Relaxed surfaces of Mo4N2H (P-3m1)

Miller indices refer to the conventional cell with roughly a = 2.9 Å, c = 10.2 Å. A slab's termination, or an adsorbate's site, needn't be the most stable one. Unless it was free, the lattice is the bulk crystal's, which may come from another functional.

A (0001) slab (4 H, 16 Mo and 8 N atoms), relaxed in r2SCAN with the first 16 atoms held:
28
Lattice="2.8903 0 0 0 5.0061 0 0 0 34.8292" pbc="T T F"
N 1.445 0.834 12.395
N 0 3.337 12.395
Mo 0 1.669 13.762
Mo 1.445 4.172 13.762
Mo 1.445 0.834 16.048
Mo 0 3.337 16.048
N 0 1.669 17.415
N 1.445 4.172 17.415
Mo 1.445 0.834 18.845
Mo 0 3.337 18.845
H 0 0 19.967
H 1.445 2.503 19.967
Mo 0 1.669 21.089
Mo 1.445 4.172 21.089
N 1.445 0.834 22.52
N 0 3.337 22.52
N 1.445 4.311 7.616
Mo 0 3.376 8.574
Mo 1.445 0.872 8.743
H 1.445 2.559 9.823
H 0 4.975 9.815
Mo 0 1.665 10.992
Mo 1.445 4.185 10.985
Mo 0 1.683 23.9
Mo 1.445 4.143 23.878
Mo 0 3.543 26.079
Mo 1.445 1.008 26.27
N 0 1.972 27.178

A (0001) slab (2 H, 8 Mo and 4 N atoms), relaxed in r2SCAN with the first 7 atoms held:
14
Lattice="2.8903 0 0 -1.4451 2.5031 0 0 0 33.707" pbc="T T F"
Mo 1.445 0.834 13.495
N 0 1.669 14.862
Mo 1.445 0.834 16.292
H 0 0 17.415
Mo 0 1.669 18.537
N 1.445 0.834 19.967
Mo 0 1.669 21.334
H 0 0 7.378
Mo 0 1.669 8.457
N 1.445 0.834 9.829
Mo 0 1.669 11.2
Mo 1.445 0.834 23.606
N 0 1.669 25.004
Mo 1.445 0.834 26.35

A (10-10) slab (5 H, 20 Mo and 10 N atoms), relaxed in r2SCAN with the first 11 atoms held:
35
Lattice="2.8903 0 0 0 10.1246 0 0 0 26.261" pbc="T T F"
N 1.445 2.553 11.462
Mo 1.445 6.205 11.462
Mo 1.445 9.002 11.462
H 0 0 12.296
Mo 1.445 1.122 13.13
Mo 1.445 3.919 13.13
N 1.445 7.572 13.13
N 0 2.553 13.965
Mo 0 6.205 13.965
Mo 0 9.002 13.965
H 1.445 0 14.799
H 0 0.101 7.326
Mo 1.445 1.138 8.177
Mo 1.445 3.956 8.329
N 1.445 7.579 8.343
N 0 2.527 8.95
Mo 0 9.005 8.937
Mo 0 6.272 8.972
H 1.445 0.013 9.79
Mo 0 1.127 10.617
Mo 0 3.918 10.641
N 0 7.592 10.671
Mo 0 3.919 15.632
N 0 7.576 15.625
Mo 0 1.13 15.665
N 1.445 2.548 16.421
Mo 1.445 6.194 16.447
Mo 1.445 8.978 16.501
H 0 0.002 17.326
Mo 1.445 3.867 18.131
N 1.445 7.574 18.103
Mo 1.445 1.129 18.18
N 0 2.518 18.765
Mo 0 6.164 18.794
Mo 0 8.955 18.891

A (01-11) slab (5 H, 20 Mo and 10 N atoms), relaxed in r2SCAN:
35
Lattice="2.8903 0 0 -1.4451 10.4294 0 0 0 26.3143" pbc="T T F"
N 1.445 7.672 7.523
H 0 0.165 7.725
Mo 0 9.09 7.856
Mo 1.445 4.083 8.343
Mo 0 6.449 8.443
Mo 1.445 1.239 8.822
N 0 2.824 9.262
N 0 8.236 9.761
Mo 1.445 9.754 10.202
Mo 0 4.595 10.597
H 1.445 0.625 10.758
Mo 1.445 7.027 10.853
Mo 0 1.884 11.246
N 1.445 3.468 11.73
N 1.445 8.749 12.167
Mo 0 10.335 12.618
Mo 1.445 5.214 13.023
H 0 1.201 13.157
Mo 0 7.619 13.291
Mo 1.445 2.497 13.696
N 0 4.083 14.147
N 0 9.364 14.585
Mo 0 0.519 15.068
Mo 0 5.805 15.461
H 1.445 1.778 15.557
Mo 1.445 8.238 15.717
Mo 0 3.079 16.112
N 1.445 4.597 16.553
N 1.445 10.008 17.052
Mo 1.445 1.164 17.492
Mo 1.445 6.383 17.871
Mo 0 8.75 17.971
Mo 1.445 3.742 18.458
H 0 2.238 18.59
N 0 5.16 18.791

A (10-11) slab (10 H, 40 Mo and 20 N atoms), relaxed in r2SCAN:
70
Lattice="2.8903 0 0 0 20.8588 0 0 0 26.7295" pbc="T T F"
H 0 0.017 7.349
N 0 7.604 7.73
N 1.445 18.006 7.747
Mo 0 16.614 8.138
Mo 1.445 6.162 8.15
Mo 1.445 0.857 8.393
Mo 0 11.291 8.434
Mo 1.445 8.857 8.572
Mo 0 19.297 8.608
Mo 1.445 3.7 9.083
Mo 0 14.156 9.107
N 0 2.071 9.4
N 1.445 12.528 9.415
H 0 9.782 9.652
H 1.445 20.24 9.673
N 1.445 7.063 10
N 0 17.534 9.987
Mo 0 5.564 10.493
Mo 1.445 16.013 10.484
Mo 0 0.291 10.735
Mo 1.445 10.751 10.712
Mo 0 8.312 11.028
Mo 1.445 18.757 11.052
Mo 0 2.986 11.434
Mo 1.445 13.431 11.457
N 1.445 1.466 11.904
N 0 11.905 11.903
H 1.445 9.218 12.122
H 0 19.652 12.145
N 0 6.55 12.407
N 1.445 17 12.413
Mo 1.445 5.011 12.891
Mo 0 15.452 12.882
Mo 0 10.106 13.195
Mo 1.445 20.542 13.218
Mo 1.445 7.743 13.512
Mo 0 18.179 13.534
Mo 1.445 2.415 13.839
Mo 0 12.832 13.848
N 0 0.875 14.322
N 1.445 11.285 14.316
H 0 8.633 14.585
H 1.445 19.067 14.607
N 1.445 5.96 14.826
N 0 16.38 14.827
Mo 0 4.44 15.296
Mo 1.445 14.853 15.272
Mo 1.445 9.528 15.677
Mo 0 19.973 15.701
Mo 0 7.135 15.994
Mo 1.445 17.534 16.017
Mo 0 1.862 16.237
Mo 1.445 12.271 16.245
N 1.445 0.362 16.729
N 0 10.751 16.743
H 1.445 8.045 17.056
H 0 18.503 17.077
N 0 5.355 17.329
N 1.445 15.757 17.315
Mo 1.445 3.725 17.646
Mo 0 14.129 17.622
Mo 0 8.988 18.121
Mo 1.445 19.427 18.158
Mo 1.445 6.568 18.337
Mo 0 16.994 18.295
Mo 1.445 1.263 18.579
Mo 0 11.671 18.591
N 1.445 10.279 18.983
N 0 20.68 18.999
H 0 7.409 19.381

A (01-13) slab (6 H, 24 Mo and 12 N atoms), relaxed in r2SCAN:
42
Lattice="2.8903 0 0 -1.4451 12.6054 0 0 0 25.3238" pbc="T T F"
H 0 11.077 7.165
N 1.445 1.468 7.587
Mo 0 5.931 7.593
Mo 1.445 9.686 7.715
Mo 1.445 12.6 7.659
N 0 8.068 7.833
Mo 1.445 3.625 7.98
Mo 1.445 7.537 9.342
N 0 3.042 9.475
Mo 1.445 1.411 9.632
Mo 0 11.212 9.646
H 0 0.015 9.661
N 1.445 9.642 9.788
Mo 0 5.133 9.921
Mo 0 8.958 11.346
N 1.445 4.507 11.493
Mo 0 0.078 11.664
H 1.445 1.515 11.676
Mo 0 2.925 11.653
N 0 11.074 11.827
Mo 1.445 6.626 11.98
Mo 1.445 10.453 13.344
N 0 6.005 13.497
H 0 2.958 13.648
Mo 1.445 1.548 13.671
Mo 1.445 4.395 13.659
N 1.445 12.572 13.831
Mo 0 8.121 13.978
Mo 0 11.946 15.403
N 1.445 7.437 15.536
Mo 0 3.062 15.692
H 1.445 4.459 15.662
Mo 0 5.866 15.678
N 1.445 1.431 15.849
Mo 1.445 9.542 15.981
Mo 0 0.848 17.344
N 0 9.011 17.491
Mo 1.445 7.393 17.609
N 0 3.006 17.737
Mo 1.445 4.478 17.665
Mo 0 11.148 17.731
H 0 6.002 18.159

A (01-12) slab (5 H, 20 Mo and 10 N atoms), relaxed in r2SCAN with the first 13 atoms held:
35
Lattice="2.8903 0 0 0 11.2946 0 0 0 25.174" pbc="T T F"
Mo 1.445 7.411 10.887
Mo 0 4.993 11.153
N 1.445 9.376 11.778
Mo 0 11.028 11.891
H 1.445 1.109 12.142
Mo 0 2.485 12.393
N 1.445 4.137 12.506
Mo 0 8.521 13.131
Mo 1.445 6.102 13.396
N 0 10.486 14.021
Mo 1.445 0.843 14.135
H 0 2.219 14.386
Mo 1.445 3.595 14.636
H 1.445 10.296 7.191
N 1.445 7.32 7.509
Mo 0 8.773 7.538
Mo 0 0.347 7.951
N 1.445 1.821 8.139
Mo 0 6.281 8.658
Mo 1.445 3.87 8.938
N 0 8.372 9.557
Mo 1.445 9.941 9.683
H 0 0.035 9.927
Mo 1.445 1.395 10.137
N 0 3.044 10.283
N 0 5.188 14.777
Mo 1.445 9.634 15.36
Mo 0 7.172 15.585
N 1.445 0.354 16.282
Mo 0 1.962 16.372
Mo 0 4.761 16.813
N 1.445 6.361 16.969
H 1.445 3.339 17.156
Mo 0 10.526 17.523
Mo 1.445 8.402 17.644

A (01-12) slab (10 H, 40 Mo and 20 N atoms), relaxed in r2SCAN:
70
Lattice="2.8903 0 0 0 22.5893 0 0 0 26.0641" pbc="T T F"
Mo 0 6.256 7.567
Mo 1.445 4.143 7.66
H 0 0.059 8.01
H 0 11.307 8.067
N 0 8.264 8.255
Mo 1.445 9.848 8.404
N 0 19.714 8.356
Mo 1.445 21.171 8.384
Mo 1.445 1.389 8.78
Mo 1.445 12.705 8.844
N 0 3.002 8.879
N 0 14.167 9.02
Mo 1.445 18.67 9.494
Mo 1.445 7.453 9.658
Mo 0 5.007 9.845
Mo 0 16.242 9.775
N 1.445 9.441 10.445
N 1.445 20.761 10.404
Mo 0 22.338 10.522
Mo 0 11.026 10.572
H 1.445 1.146 10.791
H 1.445 12.406 10.817
Mo 0 2.491 11.011
Mo 0 13.78 11.024
N 1.445 15.423 11.139
N 1.445 4.125 11.186
Mo 0 19.803 11.725
Mo 0 8.52 11.868
Mo 1.445 17.388 11.946
Mo 1.445 6.111 12.092
N 0 21.798 12.631
N 0 10.501 12.702
Mo 1.445 0.84 12.763
Mo 1.445 12.108 12.791
H 0 2.219 13.032
H 0 13.514 13.032
Mo 1.445 3.598 13.301
Mo 1.445 14.919 13.273
N 0 5.229 13.433
N 0 16.526 13.362
Mo 1.445 20.916 13.972
Mo 1.445 9.639 14.118
Mo 0 18.507 14.196
Mo 0 7.224 14.339
N 1.445 0.313 14.878
N 1.445 11.604 14.925
Mo 0 13.247 15.04
Mo 0 1.947 15.053
H 1.445 14.621 15.247
H 1.445 3.292 15.273
Mo 0 4.689 15.542
Mo 0 16.001 15.492
N 1.445 17.586 15.619
N 1.445 6.266 15.66
Mo 0 22.02 16.219
Mo 0 10.785 16.289
Mo 1.445 19.574 16.406
Mo 1.445 8.357 16.571
N 0 12.86 17.044
N 0 1.436 17.185
Mo 1.445 14.322 17.22
Mo 1.445 3.049 17.284
Mo 1.445 5.856 17.68
N 0 7.313 17.708
Mo 1.445 17.179 17.66
N 0 18.763 17.809
H 0 15.72 17.997
H 0 4.379 18.054
Mo 1.445 0.295 18.404
Mo 0 20.771 18.497
